Relaxed structures from a DFT study of CO adsorbed on Ru(0001) precovered with 3.9 N per nm²

They can include metastable forms and reference structures, such as a clean host or a free molecule. Learned potentials proposed many of the starting structures, and made any amorphous part.

A slab (CN4ORu64), relaxed in rev-vdW-DF2 with the first 32 atoms held:
70
Lattice="10.8425 0 0 -5.4212 9.3898 0 0 0 22.5" pbc="T T F"
Ru 0 1.565 6
Ru 2.711 1.565 6
Ru 5.421 1.565 6
Ru 8.132 1.565 6
Ru -1.355 3.912 6
Ru 1.355 3.912 6
Ru 4.066 3.912 6
Ru 6.777 3.912 6
Ru -2.711 6.26 6
Ru 0 6.26 6
Ru 2.711 6.26 6
Ru 5.421 6.26 6
Ru -4.066 8.607 6
Ru -1.355 8.607 6
Ru 1.355 8.607 6
Ru 4.066 8.607 6
Ru 1.355 0.783 8.138
Ru 4.066 0.783 8.138
Ru 6.777 0.783 8.138
Ru 9.487 0.783 8.138
Ru 0 3.13 8.138
Ru 2.711 3.13 8.138
Ru 5.421 3.13 8.138
Ru 8.132 3.13 8.138
Ru -1.355 5.477 8.138
Ru 1.355 5.477 8.138
Ru 4.066 5.477 8.138
Ru 6.777 5.477 8.138
Ru -2.711 7.825 8.138
Ru 0 7.825 8.138
Ru 2.711 7.825 8.138
Ru 5.421 7.825 8.138
Ru 1.37 3.912 10.235
Ru 6.778 3.912 10.234
Ru -1.348 8.603 10.24
Ru 4.073 8.595 10.235
Ru -0.013 1.573 10.297
Ru 2.726 1.571 10.307
Ru 5.407 1.577 10.306
Ru 8.145 1.567 10.298
Ru -1.35 3.9 10.298
Ru 4.071 3.885 10.291
Ru -2.728 6.266 10.306
Ru 0.019 6.258 10.307
Ru 2.683 6.276 10.286
Ru 5.447 6.269 10.291
Ru -4.063 8.591 10.307
Ru 1.366 8.591 10.307
Ru 1.355 0.783 12.317
Ru 6.774 0.782 12.319
Ru -1.356 5.48 12.319
Ru 4.064 0.843 12.403
Ru 9.486 0.852 12.392
Ru -0.061 3.096 12.392
Ru 2.766 3.088 12.409
Ru 5.373 3.096 12.405
Ru 8.198 3.092 12.395
Ru 1.347 5.535 12.406
Ru 4.064 5.478 12.394
Ru 6.782 5.536 12.405
Ru -2.764 7.796 12.403
Ru 0.063 7.789 12.403
Ru 2.657 7.803 12.406
Ru 5.485 7.798 12.409
N 1.338 3.893 13.436
N 6.806 3.896 13.436
N -1.346 8.602 13.437
N 4.074 8.632 13.436
C 4.068 5.475 14.302
O 4.069 5.473 15.456

A slab (CN4ORu64), relaxed in rev-vdW-DF2 with the first 32 atoms held:
70
Lattice="10.8425 0 0 -5.4212 9.3898 0 0 0 22.5" pbc="T T F"
Ru 0 1.565 6
Ru 2.711 1.565 6
Ru 5.421 1.565 6
Ru 8.132 1.565 6
Ru -1.355 3.912 6
Ru 1.355 3.912 6
Ru 4.066 3.912 6
Ru 6.777 3.912 6
Ru -2.711 6.26 6
Ru 0 6.26 6
Ru 2.711 6.26 6
Ru 5.421 6.26 6
Ru -4.066 8.607 6
Ru -1.355 8.607 6
Ru 1.355 8.607 6
Ru 4.066 8.607 6
Ru 1.355 0.783 8.138
Ru 4.066 0.783 8.138
Ru 6.777 0.783 8.138
Ru 9.487 0.783 8.138
Ru 0 3.13 8.138
Ru 2.711 3.13 8.138
Ru 5.421 3.13 8.138
Ru 8.132 3.13 8.138
Ru -1.355 5.477 8.138
Ru 1.355 5.477 8.138
Ru 4.066 5.477 8.138
Ru 6.777 5.477 8.138
Ru -2.711 7.825 8.138
Ru 0 7.825 8.138
Ru 2.711 7.825 8.138
Ru 5.421 7.825 8.138
Ru 5.42 1.573 10.24
Ru 1.362 3.915 10.228
Ru -2.718 6.257 10.239
Ru 4.067 8.6 10.228
Ru 0 1.565 10.298
Ru 2.722 1.57 10.295
Ru 8.137 1.552 10.284
Ru -1.342 3.915 10.284
Ru 4.072 3.887 10.273
Ru 6.767 3.918 10.296
Ru 0.007 6.245 10.295
Ru 2.704 6.263 10.3
Ru 5.446 6.268 10.272
Ru -4.065 8.594 10.295
Ru -1.356 8.608 10.304
Ru 1.372 8.608 10.296
Ru 1.42 0.745 12.334
Ru 8.198 3.092 12.325
Ru 0.066 7.786 12.332
Ru 3.999 0.755 12.402
Ru 6.808 0.764 12.388
Ru 9.475 0.857 12.398
Ru -0.071 3.103 12.398
Ru 2.728 3.109 12.389
Ru 5.42 3.177 12.399
Ru 4.119 5.446 12.429
Ru -1.325 5.459 12.388
Ru 1.337 5.541 12.407
Ru 6.734 5.455 12.399
Ru 2.646 7.808 12.408
Ru 5.448 7.82 12.389
Ru -2.72 7.896 12.402
N 5.419 1.556 13.427
N 1.333 3.899 13.43
N -2.705 6.266 13.427
N 4.066 8.632 13.43
C 4.117 5.43 14.332
O 4.112 5.42 15.486

A slab (CN4ORu64), relaxed in rev-vdW-DF2 with the first 32 atoms held:
70
Lattice="10.8425 0 0 -5.4212 9.3898 0 0 0 22.5" pbc="T T F"
Ru 0 1.565 6
Ru 2.711 1.565 6
Ru 5.421 1.565 6
Ru 8.132 1.565 6
Ru -1.355 3.912 6
Ru 1.355 3.912 6
Ru 4.066 3.912 6
Ru 6.777 3.912 6
Ru -2.711 6.26 6
Ru 0 6.26 6
Ru 2.711 6.26 6
Ru 5.421 6.26 6
Ru -4.066 8.607 6
Ru -1.355 8.607 6
Ru 1.355 8.607 6
Ru 4.066 8.607 6
Ru 1.355 0.783 8.138
Ru 4.066 0.783 8.138
Ru 6.777 0.783 8.138
Ru 9.487 0.783 8.138
Ru 0 3.13 8.138
Ru 2.711 3.13 8.138
Ru 5.421 3.13 8.138
Ru 8.132 3.13 8.138
Ru -1.355 5.477 8.138
Ru 1.355 5.477 8.138
Ru 4.066 5.477 8.138
Ru 6.777 5.477 8.138
Ru -2.711 7.825 8.138
Ru 0 7.825 8.138
Ru 2.711 7.825 8.138
Ru 5.421 7.825 8.138
Ru 5.417 1.561 10.214
Ru 1.355 3.914 10.229
Ru -2.709 6.265 10.214
Ru 4.064 8.607 10.229
Ru 0 1.565 10.302
Ru 2.724 1.569 10.284
Ru 8.136 1.554 10.286
Ru -1.343 3.915 10.286
Ru 4.073 3.894 10.294
Ru 6.774 3.914 10.305
Ru 0.007 6.245 10.292
Ru 2.705 6.263 10.306
Ru 5.441 6.263 10.293
Ru -4.062 8.594 10.284
Ru -1.358 8.609 10.301
Ru 1.372 8.609 10.292
Ru 1.421 0.744 12.332
Ru 8.214 3.083 12.328
Ru 4.099 5.458 12.345
Ru 0.064 7.788 12.33
Ru 4.003 0.762 12.402
Ru 6.801 0.771 12.391
Ru 9.473 0.852 12.404
Ru -0.067 3.107 12.404
Ru 2.722 3.1 12.389
Ru -1.333 5.462 12.391
Ru 1.341 5.544 12.403
Ru 2.646 7.804 12.403
Ru 5.453 7.83 12.389
Ru -2.724 7.89 12.402
Ru 5.405 3.177 12.464
Ru 6.729 5.468 12.463
N 1.355 3.91 13.428
N 4.068 8.609 13.428
N 5.422 1.497 13.46
N -2.651 6.293 13.46
C 5.564 4.614 13.959
O 5.37 4.726 15.12

A slab (N4Ru64), relaxed in rev-vdW-DF2 with the first 32 atoms held:
68
Lattice="10.8425 0 0 -5.4212 9.3898 0 0 0 22.5" pbc="T T F"
Ru 0 1.565 6
Ru 2.711 1.565 6
Ru 5.421 1.565 6
Ru 8.132 1.565 6
Ru -1.355 3.912 6
Ru 1.355 3.912 6
Ru 4.066 3.912 6
Ru 6.777 3.912 6
Ru -2.711 6.26 6
Ru 0 6.26 6
Ru 2.711 6.26 6
Ru 5.421 6.26 6
Ru -4.066 8.607 6
Ru -1.355 8.607 6
Ru 1.355 8.607 6
Ru 4.066 8.607 6
Ru 1.355 0.783 8.138
Ru 4.066 0.783 8.138
Ru 6.777 0.783 8.138
Ru 9.487 0.783 8.138
Ru 0 3.13 8.138
Ru 2.711 3.13 8.138
Ru 5.421 3.13 8.138
Ru 8.132 3.13 8.138
Ru -1.355 5.477 8.138
Ru 1.355 5.477 8.138
Ru 4.066 5.477 8.138
Ru 6.777 5.477 8.138
Ru -2.711 7.825 8.138
Ru 0 7.825 8.138
Ru 2.711 7.825 8.138
Ru 5.421 7.825 8.138
Ru 5.421 1.565 10.229
Ru 1.355 3.913 10.229
Ru -2.711 6.26 10.229
Ru 4.065 8.607 10.229
Ru -0.003 1.566 10.302
Ru 2.726 1.568 10.293
Ru 8.137 1.55 10.293
Ru -1.34 3.915 10.293
Ru 4.071 3.898 10.293
Ru 6.774 3.914 10.302
Ru 0.005 6.245 10.293
Ru 2.708 6.261 10.302
Ru 5.437 6.262 10.293
Ru -4.061 8.593 10.293
Ru -1.358 8.609 10.302
Ru 1.371 8.61 10.293
Ru 1.421 0.744 12.331
Ru 8.197 3.092 12.331
Ru 4.131 5.439 12.331
Ru 0.066 7.787 12.331
Ru 4.002 0.758 12.405
Ru 6.804 0.766 12.392
Ru 9.476 0.85 12.405
Ru -0.065 3.105 12.405
Ru 2.738 3.114 12.392
Ru 5.41 3.198 12.405
Ru -1.328 5.461 12.392
Ru 1.344 5.545 12.405
Ru 6.712 5.452 12.405
Ru 2.646 7.8 12.405
Ru 5.449 7.808 12.392
Ru -2.721 7.893 12.405
N 5.419 1.566 13.43
N 1.352 3.913 13.43
N -2.713 6.261 13.43
N 4.063 8.608 13.43
